Relaxed structures: HfNI on CdI2

In the stack, the two sheets are strained by up to about 3% to share a cell.

The stack (Cd3Hf8I14N8), relaxed in r2SCAN+rVV10:
33
Lattice="7.3694 0 0 -3.6847 6.3821 0 0 0 28.2132" pbc="T T F"
I 2.456 0 7.001
I -1.228 2.127 7
I 2.457 4.255 7.001
Cd 0 0 8.725
Cd 3.685 2.127 8.726
Cd 0 4.255 8.727
I -2.453 4.254 10.45
I 1.226 2.13 10.453
I 1.227 6.381 10.454
I 2.155 1.231 14.294
I 5.839 1.236 14.291
I 0.309 4.424 14.288
I 3.991 4.425 14.298
Hf 0.31 2.297 16.487
Hf 3.995 2.297 16.487
Hf -1.533 5.489 16.487
Hf 2.153 5.488 16.487
N 0.31 0.17 16.887
N 3.995 0.17 16.886
N -1.532 3.361 16.886
N 2.152 3.361 16.887
N 0.31 2.297 18.621
N 3.995 2.297 18.621
N -1.532 5.489 18.621
N 2.153 5.488 18.621
Hf 0.31 0.17 19.02
Hf 3.995 0.17 19.02
Hf -1.532 3.361 19.02
Hf 2.152 3.361 19.02
I 2.152 1.234 21.214
I 5.837 1.234 21.214
I 0.31 4.425 21.214
I 3.995 4.425 21.214
